Relaxed surfaces of TaNb2O6 (P-421m)

Miller indices refer to the conventional cell with roughly a = 4.9 Å, c = 9.0 Å. A slab's termination, or an adsorbate's site, needn't be the most stable one. Unless it was free, the lattice is the bulk crystal's, which may come from another functional.

A (100) slab (16 Nb, 48 O and 8 Ta atoms), relaxed in r2SCAN:
72
Lattice="4.8586 0 0 0 18.0366 0 0 0 24.3305" pbc="T T F"
O 3.059 8.284 7.503
O 3.059 17.302 7.503
O 3.044 2.199 7.571
O 3.164 5.206 7.568
O 3.044 11.218 7.571
O 3.164 14.224 7.568
Nb 2.728 6.69 8.539
Nb 2.728 15.708 8.539
Ta 2.672 0.751 8.663
Nb 2.159 3.717 8.712
Ta 2.672 9.769 8.663
Nb 2.159 12.735 8.712
O 1.27 1.946 9.334
O 1.342 5.516 9.296
O 1.27 10.964 9.334
O 1.341 14.535 9.296
O 1.436 8.286 9.453
O 1.435 17.304 9.453
O 3.678 3.688 9.921
O 3.678 12.706 9.921
O 3.933 0.696 10.047
O 3.952 6.859 10.002
O 3.933 9.714 10.047
O 3.951 15.877 10.002
Nb 0.133 2.471 10.9
Nb 0.127 5.026 10.851
Nb 0.133 11.489 10.9
Nb 0.127 14.045 10.851
Ta 0.235 8.2 11.028
Ta 0.235 17.218 11.028
O 1.167 0.699 11.891
O 1.157 6.766 11.867
O 1.167 9.718 11.891
O 1.157 15.785 11.867
O 1.246 3.762 12.032
O 1.246 12.78 12.032
O 3.675 5.256 12.299
O 3.675 14.275 12.299
O 3.596 8.319 12.439
O 3.596 17.337 12.439
O 3.586 2.252 12.464
O 3.586 11.27 12.464
Ta 2.664 0.818 13.302
Ta 2.664 9.837 13.302
Nb 2.563 6.548 13.431
Nb 2.563 15.566 13.431
Nb 2.556 3.992 13.48
Nb 2.556 13.01 13.48
O 1.522 2.16 14.329
O 1.503 8.323 14.284
O 1.522 11.178 14.328
O 1.503 17.341 14.284
O 1.249 5.33 14.41
O 1.249 14.349 14.41
O 3.865 0.733 14.877
O 3.865 9.751 14.877
O 3.771 3.502 15.034
O 3.7 7.072 14.996
O 3.771 12.52 15.034
O 3.699 16.091 14.997
Nb 4.588 5.301 15.619
Nb 4.588 14.32 15.618
Ta 0.243 8.268 15.668
Ta 0.243 17.286 15.668
Nb 0.299 2.329 15.792
Nb 0.298 11.347 15.792
O 0.629 0.735 16.828
O 0.735 3.812 16.762
O 0.614 6.819 16.76
O 0.63 9.753 16.827
O 0.735 12.831 16.762
O 0.614 15.837 16.76

A (100) slab with H added as an adsorbate (1 H, 32 Nb, 96 O and 16 Ta atoms, net moment 0.6 μB), relaxed in r2SCAN with the first 72 atoms held:
145
Lattice="9.7173 0 0 0 18.0366 0 0 0 24.3305" pbc="T T F"
O 3.044 2.199 6.321
O 7.902 2.199 6.321
O 3.164 5.206 6.318
O 8.023 5.206 6.318
O 3.059 8.284 6.253
O 7.917 8.284 6.253
O 3.044 11.218 6.321
O 7.902 11.218 6.321
O 3.164 14.224 6.318
O 8.023 14.224 6.318
O 3.059 17.302 6.253
O 7.918 17.302 6.253
Nb 2.728 6.69 7.289
Nb 7.586 6.69 7.289
Nb 2.728 15.708 7.289
Nb 7.586 15.708 7.289
Ta 2.672 0.751 7.413
Ta 7.531 0.751 7.413
Ta 2.672 9.769 7.413
Ta 7.531 9.769 7.413
Nb 2.159 3.717 7.462
Nb 7.018 3.717 7.462
Nb 2.159 12.735 7.462
Nb 7.017 12.735 7.462
O 1.342 5.516 8.046
O 6.2 5.516 8.046
O 1.341 14.535 8.046
O 6.2 14.535 8.046
O 1.27 1.946 8.084
O 6.129 1.946 8.084
O 1.27 10.964 8.084
O 6.129 10.964 8.084
O 1.436 8.286 8.203
O 6.294 8.286 8.203
O 1.435 17.304 8.203
O 6.294 17.304 8.203
O 3.678 3.688 8.671
O 8.537 3.688 8.671
O 3.678 12.706 8.671
O 8.537 12.706 8.671
O 3.933 0.696 8.797
O 8.791 0.696 8.797
O 3.952 6.859 8.752
O 8.81 6.859 8.752
O 3.933 9.714 8.797
O 8.791 9.714 8.797
O 3.951 15.877 8.752
O 8.81 15.877 8.752
Nb 0.133 2.471 9.65
Nb 4.992 2.471 9.65
Nb 0.127 5.026 9.601
Nb 4.985 5.026 9.601
Nb 0.133 11.489 9.65
Nb 4.992 11.489 9.65
Nb 0.127 14.045 9.601
Nb 4.985 14.045 9.601
Ta 0.235 8.2 9.778
Ta 5.093 8.2 9.778
Ta 0.235 17.218 9.778
Ta 5.093 17.218 9.778
O 1.167 0.699 10.641
O 6.026 0.699 10.641
O 1.157 6.766 10.617
O 6.015 6.766 10.617
O 1.167 9.718 10.641
O 6.026 9.718 10.641
O 1.157 15.785 10.617
O 6.015 15.785 10.617
O 1.246 3.762 10.782
O 6.104 3.762 10.782
O 1.246 12.78 10.782
O 6.104 12.78 10.782
O 3.679 5.255 11.036
O 8.53 5.256 11.039
O 3.672 14.264 11.045
O 8.525 14.286 11.03
O 3.592 2.261 11.203
O 8.452 2.253 11.209
O 3.601 8.306 11.173
O 8.448 8.316 11.167
O 3.58 11.29 11.201
O 8.439 11.264 11.191
O 3.595 17.336 11.178
O 8.456 17.332 11.181
Ta 7.521 0.841 12.071
Ta 2.657 0.852 12.066
Ta 2.627 9.909 12.115
Ta 7.515 9.859 12.073
Nb 2.572 3.993 12.229
Nb 7.432 3.987 12.234
Nb 2.589 6.566 12.15
Nb 7.428 6.551 12.158
Nb 2.568 12.988 12.245
Nb 7.428 13.013 12.215
Nb 2.574 15.567 12.154
Nb 7.429 15.574 12.164
O 1.531 8.301 12.987
O 6.381 8.311 13.035
O 1.527 17.338 13.024
O 6.391 17.331 13.046
O 6.415 2.147 13.092
O 1.548 2.152 13.084
O 6.112 5.332 13.146
O 1.254 5.354 13.131
O 1.556 11.162 13.092
O 6.432 11.171 13.091
O 1.233 14.385 13.133
O 6.102 14.364 13.138
O 3.901 0.719 13.615
O 8.767 0.705 13.624
O 3.919 9.733 13.589
O 8.768 9.709 13.62
O 8.751 12.529 13.643
O 3.841 3.522 13.731
O 8.708 3.527 13.732
O 3.675 7.07 13.75
O 8.589 7.065 13.672
O 3.868 12.533 13.733
O 3.703 16.087 13.714
O 8.595 16.058 13.719
Nb 4.593 5.31 14.33
Nb 9.457 5.315 14.304
Nb 4.591 14.319 14.321
Nb 9.463 14.301 14.304
Ta 0.282 8.3 14.38
Ta 5.098 8.268 14.403
Ta 0.272 17.302 14.408
Ta 5.103 17.29 14.406
Nb 0.346 2.329 14.637
Nb 5.193 2.32 14.617
Nb 5.231 11.343 14.655
Nb 0.112 11.355 14.829
O 0.745 3.872 15.513
O 5.595 3.851 15.515
O 0.535 6.799 15.473
O 5.434 6.78 15.486
O 0.861 9.699 15.513
O 5.566 12.9 15.54
O 0.603 15.799 15.454
O 5.422 15.804 15.488
O 0.694 0.678 15.608
O 5.504 0.681 15.608
O 5.469 9.68 15.621
O 0.679 12.927 15.561
H 8.365 11.175 15.846

A (100) slab with H added as an adsorbate (1 H, 32 Nb, 96 O and 16 Ta atoms, net moment 0.9 μB), relaxed in r2SCAN with the first 72 atoms held:
145
Lattice="9.7173 0 0 0 18.0366 0 0 0 24.3305" pbc="T T F"
O 3.044 2.199 6.321
O 7.902 2.199 6.321
O 3.164 5.206 6.318
O 8.023 5.206 6.318
O 3.059 8.284 6.253
O 7.917 8.284 6.253
O 3.044 11.218 6.321
O 7.902 11.218 6.321
O 3.164 14.224 6.318
O 8.023 14.224 6.318
O 3.059 17.302 6.253
O 7.918 17.302 6.253
Nb 2.728 6.69 7.289
Nb 7.586 6.69 7.289
Nb 2.728 15.708 7.289
Nb 7.586 15.708 7.289
Ta 2.672 0.751 7.413
Ta 7.531 0.751 7.413
Ta 2.672 9.769 7.413
Ta 7.531 9.769 7.413
Nb 2.159 3.717 7.462
Nb 7.018 3.717 7.462
Nb 2.159 12.735 7.462
Nb 7.017 12.735 7.462
O 1.342 5.516 8.046
O 6.2 5.516 8.046
O 1.341 14.535 8.046
O 6.2 14.535 8.046
O 1.27 1.946 8.084
O 6.129 1.946 8.084
O 1.27 10.964 8.084
O 6.129 10.964 8.084
O 1.436 8.286 8.203
O 6.294 8.286 8.203
O 1.435 17.304 8.203
O 6.294 17.304 8.203
O 3.678 3.688 8.671
O 8.537 3.688 8.671
O 3.678 12.706 8.671
O 8.537 12.706 8.671
O 3.933 0.696 8.797
O 8.791 0.696 8.797
O 3.952 6.859 8.752
O 8.81 6.859 8.752
O 3.933 9.714 8.797
O 8.791 9.714 8.797
O 3.951 15.877 8.752
O 8.81 15.877 8.752
Nb 0.133 2.471 9.65
Nb 4.992 2.471 9.65
Nb 0.127 5.026 9.601
Nb 4.985 5.026 9.601
Nb 0.133 11.489 9.65
Nb 4.992 11.489 9.65
Nb 0.127 14.045 9.601
Nb 4.985 14.045 9.601
Ta 0.235 8.2 9.778
Ta 5.093 8.2 9.778
Ta 0.235 17.218 9.778
Ta 5.093 17.218 9.778
O 1.167 0.699 10.641
O 6.026 0.699 10.641
O 1.157 6.766 10.617
O 6.015 6.766 10.617
O 1.167 9.718 10.641
O 6.026 9.718 10.641
O 1.157 15.785 10.617
O 6.015 15.785 10.617
O 1.246 3.762 10.782
O 6.104 3.762 10.782
O 1.246 12.78 10.782
O 6.104 12.78 10.782
O 3.673 5.225 11.05
O 8.525 5.282 11.045
O 3.673 14.27 11.039
O 8.547 14.28 11.047
O 3.581 8.321 11.147
O 8.438 2.244 11.206
O 3.596 2.253 11.226
O 8.451 8.308 11.163
O 8.429 11.247 11.226
O 3.576 11.285 11.19
O 3.594 17.344 11.179
O 8.455 17.33 11.189
Ta 2.636 0.835 12.066
Ta 7.546 0.805 12.052
Ta 7.489 9.732 12.097
Ta 2.716 9.822 12.061
Nb 2.553 3.96 12.234
Nb 7.428 4.018 12.231
Nb 2.594 6.525 12.169
Nb 7.404 6.584 12.191
Nb 2.559 13.009 12.23
Nb 7.442 12.987 12.207
Nb 2.561 15.563 12.163
Nb 7.425 15.552 12.179
O 6.417 11.222 13.042
O 1.512 17.33 13.025
O 6.369 17.332 13.044
O 1.51 2.134 13.081
O 6.398 2.174 13.083
O 1.6 8.306 13.089
O 6.362 8.389 13.054
O 1.541 11.171 13.077
O 6.112 14.325 13.147
O 1.26 5.33 13.173
O 6.131 5.323 13.173
O 1.264 14.356 13.157
O 3.944 7.019 13.512
O 3.961 9.832 13.535
O 8.732 0.717 13.605
O 8.779 9.727 13.614
O 3.87 0.71 13.654
O 8.677 3.531 13.731
O 8.641 7.093 13.671
O 3.731 16.08 13.69
O 3.732 3.464 13.83
O 3.756 12.539 13.814
O 8.614 12.494 13.805
O 8.558 16.063 13.756
Nb 9.457 5.307 14.332
Nb 4.605 14.304 14.339
Nb 4.599 5.237 14.366
Ta 0.292 8.275 14.443
Nb 9.454 14.293 14.383
Ta 0.254 17.264 14.415
Ta 5.098 17.278 14.413
Nb 5.164 2.302 14.521
Nb 0.306 11.338 14.511
Nb 5.209 11.304 14.489
Nb 0.304 2.319 14.622
Ta 4.998 8.204 14.664
O 5.647 12.794 15.439
O 5.594 3.735 15.547
O 0.683 3.849 15.543
O 0.524 6.794 15.542
O 5.685 9.807 15.538
O 0.755 12.808 15.499
O 0.66 15.825 15.492
O 5.404 15.793 15.511
O 0.622 0.681 15.601
O 5.536 0.719 15.562
O 5.495 6.697 15.574
H 3.462 8.406 15.562
O 0.614 9.779 15.596

A (100) slab with H added as an adsorbate (1 H, 32 Nb, 96 O and 16 Ta atoms, net moment 3.5 μB), relaxed in r2SCAN with the first 72 atoms held:
145
Lattice="9.7173 0 0 0 18.0366 0 0 0 24.3305" pbc="T T F"
O 3.044 2.199 6.321
O 7.902 2.199 6.321
O 3.164 5.206 6.318
O 8.023 5.206 6.318
O 3.059 8.284 6.253
O 7.917 8.284 6.253
O 3.044 11.218 6.321
O 7.902 11.218 6.321
O 3.164 14.224 6.318
O 8.023 14.224 6.318
O 3.059 17.302 6.253
O 7.918 17.302 6.253
Nb 2.728 6.69 7.289
Nb 7.586 6.69 7.289
Nb 2.728 15.708 7.289
Nb 7.586 15.708 7.289
Ta 2.672 0.751 7.413
Ta 7.531 0.751 7.413
Ta 2.672 9.769 7.413
Ta 7.531 9.769 7.413
Nb 2.159 3.717 7.462
Nb 7.018 3.717 7.462
Nb 2.159 12.735 7.462
Nb 7.017 12.735 7.462
O 1.342 5.516 8.046
O 6.2 5.516 8.046
O 1.341 14.535 8.046
O 6.2 14.535 8.046
O 1.27 1.946 8.084
O 6.129 1.946 8.084
O 1.27 10.964 8.084
O 6.129 10.964 8.084
O 1.436 8.286 8.203
O 6.294 8.286 8.203
O 1.435 17.304 8.203
O 6.294 17.304 8.203
O 3.678 3.688 8.671
O 8.537 3.688 8.671
O 3.678 12.706 8.671
O 8.537 12.706 8.671
O 3.933 0.696 8.797
O 8.791 0.696 8.797
O 3.952 6.859 8.752
O 8.81 6.859 8.752
O 3.933 9.714 8.797
O 8.791 9.714 8.797
O 3.951 15.877 8.752
O 8.81 15.877 8.752
Nb 0.133 2.471 9.65
Nb 4.992 2.471 9.65
Nb 0.127 5.026 9.601
Nb 4.985 5.026 9.601
Nb 0.133 11.489 9.65
Nb 4.992 11.489 9.65
Nb 0.127 14.045 9.601
Nb 4.985 14.045 9.601
Ta 0.235 8.2 9.778
Ta 5.093 8.2 9.778
Ta 0.235 17.218 9.778
Ta 5.093 17.218 9.778
O 1.167 0.699 10.641
O 6.026 0.699 10.641
O 1.157 6.766 10.617
O 6.015 6.766 10.617
O 1.167 9.718 10.641
O 6.026 9.718 10.641
O 1.157 15.785 10.617
O 6.015 15.785 10.617
O 1.246 3.762 10.782
O 6.104 3.762 10.782
O 1.246 12.78 10.782
O 6.104 12.78 10.782
O 3.679 5.264 11.035
O 8.532 14.284 11.039
O 8.545 5.273 11.118
O 3.677 14.26 11.053
O 3.564 2.227 11.163
O 8.452 2.265 11.216
O 3.595 8.344 11.154
O 8.459 8.296 11.195
O 8.439 11.25 11.21
O 3.595 11.284 11.218
O 3.598 17.324 11.193
O 8.462 17.362 11.194
Ta 7.533 0.839 12.048
Ta 7.544 9.809 12.047
Ta 2.669 0.825 12.059
Nb 2.585 6.572 12.118
Ta 2.634 9.871 12.069
Nb 2.551 4.02 12.213
Nb 7.412 6.532 12.236
Nb 2.554 12.988 12.232
Nb 7.427 13.024 12.234
Nb 2.576 15.554 12.177
Nb 7.43 15.576 12.184
Nb 7.398 4.027 12.255
O 1.217 5.367 12.993
O 1.512 8.317 12.991
O 1.533 17.317 13.013
O 6.388 17.364 13.034
O 1.57 2.144 13.087
O 6.418 8.286 13.13
O 1.511 11.151 13.084
O 6.408 11.172 13.089
O 1.242 14.351 13.15
O 6.483 2.196 13.172
O 6.11 5.311 13.245
O 6.124 14.36 13.161
O 3.949 3.477 13.55
O 3.9 0.737 13.606
O 8.774 0.8 13.635
O 3.739 7.066 13.645
O 3.88 9.724 13.625
O 8.736 9.667 13.58
O 8.687 12.546 13.727
O 3.722 16.071 13.742
O 8.585 16.118 13.718
O 8.79 3.799 13.755
O 3.747 12.489 13.815
O 8.738 6.753 13.853
Nb 9.446 14.333 14.322
Nb 4.418 5.267 14.392
Ta 0.252 8.186 14.374
Nb 4.595 14.291 14.383
Ta 0.293 17.333 14.419
Ta 5.127 17.263 14.417
Nb 0.256 2.397 14.518
Ta 5.084 8.255 14.45
Nb 5.162 11.333 14.518
Nb 5.168 2.314 14.555
Nb 0.291 11.304 14.637
Nb 0.398 5.108 14.754
H 2.42 4.9 15.054
O 0.801 0.743 15.505
O 5.302 6.773 15.535
O 0.98 6.895 15.5
O 0.678 12.847 15.53
O 5.611 12.796 15.508
O 0.592 15.828 15.476
O 5.528 15.823 15.492
O 5.5 0.706 15.575
O 5.431 3.778 15.573
O 0.529 9.65 15.598
O 5.481 9.758 15.585
O 0.259 3.649 15.988

A (100) slab (32 Nb, 96 O and 16 Ta atoms, net moment 2.6 μB), relaxed in r2SCAN with the first 72 atoms held:
144
Lattice="9.7173 0 0 0 18.0366 0 0 0 24.3305" pbc="T T F"
O 3.044 2.199 6.321
O 7.902 2.199 6.321
O 3.164 5.206 6.318
O 8.023 5.206 6.318
O 3.059 8.284 6.253
O 7.917 8.284 6.253
O 3.044 11.218 6.321
O 7.902 11.218 6.321
O 3.164 14.224 6.318
O 8.023 14.224 6.318
O 3.059 17.302 6.253
O 7.918 17.302 6.253
Nb 2.728 6.69 7.289
Nb 7.586 6.69 7.289
Nb 2.728 15.708 7.289
Nb 7.586 15.708 7.289
Ta 2.672 0.751 7.413
Ta 7.531 0.751 7.413
Ta 2.672 9.769 7.413
Ta 7.531 9.769 7.413
Nb 2.159 3.717 7.462
Nb 7.018 3.717 7.462
Nb 2.159 12.735 7.462
Nb 7.017 12.735 7.462
O 1.342 5.516 8.046
O 6.2 5.516 8.046
O 1.341 14.535 8.046
O 6.2 14.535 8.046
O 1.27 1.946 8.084
O 6.129 1.946 8.084
O 1.27 10.964 8.084
O 6.129 10.964 8.084
O 1.436 8.286 8.203
O 6.294 8.286 8.203
O 1.435 17.304 8.203
O 6.294 17.304 8.203
O 3.678 3.688 8.671
O 8.537 3.688 8.671
O 3.678 12.706 8.671
O 8.537 12.706 8.671
O 3.933 0.696 8.797
O 8.791 0.696 8.797
O 3.952 6.859 8.752
O 8.81 6.859 8.752
O 3.933 9.714 8.797
O 8.791 9.714 8.797
O 3.951 15.877 8.752
O 8.81 15.877 8.752
Nb 0.133 2.471 9.65
Nb 4.992 2.471 9.65
Nb 0.127 5.026 9.601
Nb 4.985 5.026 9.601
Nb 0.133 11.489 9.65
Nb 4.992 11.489 9.65
Nb 0.127 14.045 9.601
Nb 4.985 14.045 9.601
Ta 0.235 8.2 9.778
Ta 5.093 8.2 9.778
Ta 0.235 17.218 9.778
Ta 5.093 17.218 9.778
O 1.167 0.699 10.641
O 6.026 0.699 10.641
O 1.157 6.766 10.617
O 6.015 6.766 10.617
O 1.167 9.718 10.641
O 6.026 9.718 10.641
O 1.157 15.785 10.617
O 6.015 15.785 10.617
O 1.246 3.762 10.782
O 6.104 3.762 10.782
O 1.246 12.78 10.782
O 6.104 12.78 10.782
O 3.686 5.26 11.045
O 8.533 14.289 11.041
O 8.583 5.264 11.132
O 3.673 14.266 11.056
O 3.582 2.244 11.218
O 8.462 2.265 11.236
O 3.591 8.327 11.171
O 8.465 8.295 11.187
O 3.591 11.28 11.218
O 8.443 11.257 11.206
O 3.598 17.344 11.201
O 8.459 17.368 11.199
Ta 7.509 0.828 12.043
Ta 7.551 9.814 12.049
Ta 2.657 0.805 12.057
Ta 2.638 9.867 12.072
Nb 2.563 3.999 12.209
Nb 7.393 4.015 12.206
Nb 7.428 6.547 12.181
Nb 2.587 6.562 12.151
Nb 2.552 12.992 12.233
Nb 7.431 13.024 12.234
Nb 2.565 15.558 12.183
Nb 7.428 15.576 12.192
O 1.517 8.301 13.011
O 1.509 17.338 13.027
O 6.364 17.365 13.036
O 1.499 2.173 13.067
O 6.379 2.194 13.102
O 6.425 8.297 13.089
O 1.516 11.146 13.084
O 6.421 11.172 13.09
O 1.339 5.311 13.218
O 6.12 5.337 13.183
O 1.242 14.346 13.159
O 6.124 14.359 13.166
O 3.853 0.745 13.63
O 8.758 9.649 13.574
O 3.885 9.735 13.626
O 8.704 0.784 13.66
O 3.781 7.058 13.665
O 8.699 12.539 13.717
O 3.716 16.083 13.743
O 8.576 16.114 13.738
O 3.736 3.516 13.797
O 3.752 12.499 13.808
O 8.477 3.723 13.934
O 8.654 6.788 13.857
Nb 9.441 14.325 14.328
Nb 0.172 2.392 14.429
Nb 4.62 5.294 14.371
Ta 0.262 8.156 14.399
Ta 5.117 8.269 14.435
Nb 4.592 14.304 14.384
Ta 0.273 17.335 14.447
Ta 5.108 17.282 14.427
Nb 5.127 2.328 14.527
Nb 5.168 11.345 14.514
Nb 0.291 11.282 14.641
Nb 0.073 5.074 14.661
O 0.731 0.775 15.509
O 0.917 6.762 15.454
O 0.669 12.824 15.535
O 5.611 12.811 15.507
O 0.6 15.828 15.486
O 5.513 15.847 15.504
O 5.477 0.747 15.573
O 5.517 3.783 15.562
O 5.422 6.824 15.552
O 0.559 9.606 15.603
O 5.495 9.776 15.579
O 0.469 3.676 15.898

A (100) slab (24 Nb, 72 O and 12 Ta atoms), relaxed in r2SCAN:
108
Lattice="4.8586 0 0 0 18.0366 0 0 0 29.1892" pbc="T T F"
O 2.898 2.215 7.529
O 3.011 8.276 7.495
O 2.898 11.233 7.529
O 3.011 17.295 7.495
O 3.153 5.257 7.555
O 3.153 14.275 7.555
Ta 2.592 0.753 8.647
Nb 2.689 6.701 8.55
Ta 2.592 9.771 8.647
Nb 2.689 15.719 8.55
Nb 2.104 3.734 8.69
Nb 2.104 12.753 8.69
O 1.262 5.534 9.225
O 1.262 14.552 9.225
O 1.255 1.963 9.409
O 1.37 8.302 9.419
O 1.255 10.981 9.409
O 1.37 17.32 9.419
O 3.614 3.73 9.9
O 3.614 12.748 9.9
O 3.893 0.7 9.986
O 3.903 6.845 9.995
O 3.893 9.718 9.986
O 3.903 15.864 9.995
Nb 0.091 5.044 10.815
Nb 0.091 14.062 10.815
Nb 0.03 2.474 10.909
Nb 0.03 11.492 10.909
Ta 0.189 8.257 11.049
Ta 0.189 17.275 11.049
O 1.116 6.793 11.825
O 1.116 15.811 11.825
O 1.109 0.695 11.919
O 1.109 9.713 11.919
O 1.155 3.724 12.019
O 1.155 12.742 12.019
O 3.645 5.287 12.29
O 3.645 14.306 12.29
O 3.497 2.229 12.412
O 3.557 8.346 12.383
O 3.497 11.247 12.412
O 3.557 17.365 12.383
Ta 2.591 0.819 13.412
Nb 2.51 4.006 13.384
Nb 2.58 6.639 13.375
Ta 2.591 9.838 13.412
Nb 2.51 13.024 13.384
Nb 2.58 15.657 13.375
O 1.564 2.18 14.344
O 1.538 8.342 14.348
O 1.564 11.198 14.344
O 1.538 17.36 14.348
O 1.431 5.404 14.437
O 1.431 14.423 14.437
O 3.968 0.676 14.841
O 3.86 3.614 14.752
O 3.993 6.839 14.845
O 3.968 9.695 14.841
O 3.86 12.632 14.752
O 3.993 15.857 14.845
Nb 0.151 2.38 15.814
Nb 0.08 5.012 15.805
Ta 0.161 8.199 15.777
Nb 0.151 11.398 15.814
Nb 0.08 14.031 15.805
Ta 0.161 17.217 15.777
O 1.128 0.672 16.806
O 1.068 6.79 16.777
O 1.128 9.69 16.806
O 1.068 15.808 16.777
O 1.215 3.731 16.9
O 1.215 12.749 16.9
O 3.584 5.294 17.17
O 3.584 14.313 17.17
O 3.538 8.324 17.27
O 3.538 17.342 17.27
O 3.545 2.226 17.364
O 3.545 11.244 17.364
Ta 2.618 0.762 18.14
Ta 2.618 9.78 18.14
Nb 2.459 6.544 18.28
Nb 2.459 15.563 18.28
Nb 2.52 3.974 18.374
Nb 2.52 12.993 18.374
O 1.474 2.173 19.194
O 1.464 8.318 19.204
O 1.474 11.191 19.194
O 1.464 17.337 19.204
O 1.185 5.289 19.289
O 1.185 14.307 19.289
O 3.8 0.716 19.77
O 3.685 7.055 19.78
O 3.8 9.735 19.77
O 3.685 16.074 19.78
O 3.691 3.484 19.964
O 3.691 12.502 19.964
Nb 4.534 5.284 20.499
Ta 0.163 8.265 20.543
Nb 4.534 14.302 20.499
Ta 0.163 17.284 20.543
Nb 0.26 2.317 20.639
Nb 0.26 11.336 20.639
O 0.724 3.762 21.635
O 0.723 12.78 21.635
O 0.582 0.742 21.694
O 0.469 6.804 21.66
O 0.582 9.76 21.694
O 0.469 15.822 21.66

A (110) slab (24 Nb, 72 O and 12 Ta atoms), relaxed in r2SCAN:
108
Lattice="6.8712 0 0 0 18.0366 0 0 0 24.8012" pbc="T T F"
O 1.718 0.774 7.651
O 1.718 9.793 7.651
O 1.718 3.859 7.762
O 1.718 6.761 7.832
O 1.718 12.877 7.762
O 1.718 15.779 7.832
O 3.829 2.142 8.748
O 6.477 2.142 8.748
O 3.829 11.16 8.748
O 6.477 11.16 8.748
Nb 1.718 2.373 8.778
Ta 1.718 8.339 8.824
O 3.82 8.341 8.801
O 6.487 8.341 8.801
Nb 1.718 11.392 8.778
Ta 1.718 17.358 8.824
O 3.82 17.359 8.801
O 6.487 17.359 8.801
Nb 5.153 3.883 8.935
Nb 5.153 12.901 8.935
Nb 5.153 6.57 9.004
Nb 5.153 15.588 9.004
O 3.625 5.144 9.074
O 6.681 5.144 9.074
O 3.625 14.162 9.074
O 6.681 14.162 9.074
Ta 5.153 0.745 9.173
Ta 5.153 9.763 9.173
Nb 1.718 5.36 9.268
Nb 1.718 14.378 9.268
O 1.718 0.734 10.346
O 1.718 9.753 10.346
O 1.718 3.592 10.375
O 1.718 7.025 10.403
O 1.718 12.611 10.375
O 1.718 16.043 10.403
O 5.153 3.686 10.85
O 5.153 12.705 10.85
O 5.153 0.706 11.027
O 5.153 6.789 11.001
O 5.153 9.724 11.027
O 5.153 15.807 11
Ta 1.718 0.774 12.401
O 0.35 2.204 12.401
O 3.086 2.204 12.401
Nb 5.153 2.378 12.401
Nb 1.718 3.966 12.401
Nb 5.153 4.972 12.401
O 0.16 5.365 12.401
O 3.276 5.365 12.401
Nb 1.718 6.621 12.401
Ta 5.153 8.076 12.401
O 0.286 8.365 12.401
O 3.15 8.365 12.401
Ta 1.718 9.792 12.401
O 0.35 11.222 12.401
O 3.086 11.222 12.401
Nb 5.153 11.397 12.401
Nb 1.718 12.984 12.401
Nb 5.153 13.99 12.401
O 0.16 14.383 12.401
O 3.276 14.383 12.401
Nb 1.718 15.639 12.401
Ta 5.153 17.095 12.401
O 0.286 17.383 12.401
O 3.15 17.383 12.401
O 5.153 0.706 13.775
O 5.153 6.789 13.801
O 5.153 9.724 13.775
O 5.153 15.807 13.801
O 5.153 3.686 13.952
O 5.153 12.705 13.952
O 1.718 3.592 14.426
O 1.718 7.025 14.398
O 1.718 12.611 14.426
O 1.718 16.043 14.398
O 1.718 0.734 14.456
O 1.718 9.753 14.456
Nb 1.718 5.36 15.533
Nb 1.718 14.378 15.533
Ta 5.153 0.745 15.628
Ta 5.153 9.763 15.628
O 3.625 5.144 15.727
O 6.681 5.144 15.727
O 3.625 14.162 15.727
O 6.681 14.162 15.727
Nb 5.153 6.57 15.797
Nb 5.153 15.588 15.797
Nb 5.153 3.883 15.866
Nb 5.153 12.901 15.866
Nb 1.718 2.373 16.024
Ta 1.718 8.339 15.977
O 3.82 8.341 16
O 6.487 8.341 16
Nb 1.718 11.392 16.024
Ta 1.718 17.358 15.977
O 3.82 17.359 16
O 6.487 17.359 16
O 3.829 2.142 16.053
O 6.477 2.142 16.053
O 3.829 11.16 16.053
O 6.477 11.16 16.053
O 1.718 3.859 17.039
O 1.718 6.761 16.969
O 1.718 12.877 17.039
O 1.718 15.779 16.969
O 1.718 0.774 17.151
O 1.718 9.793 17.151
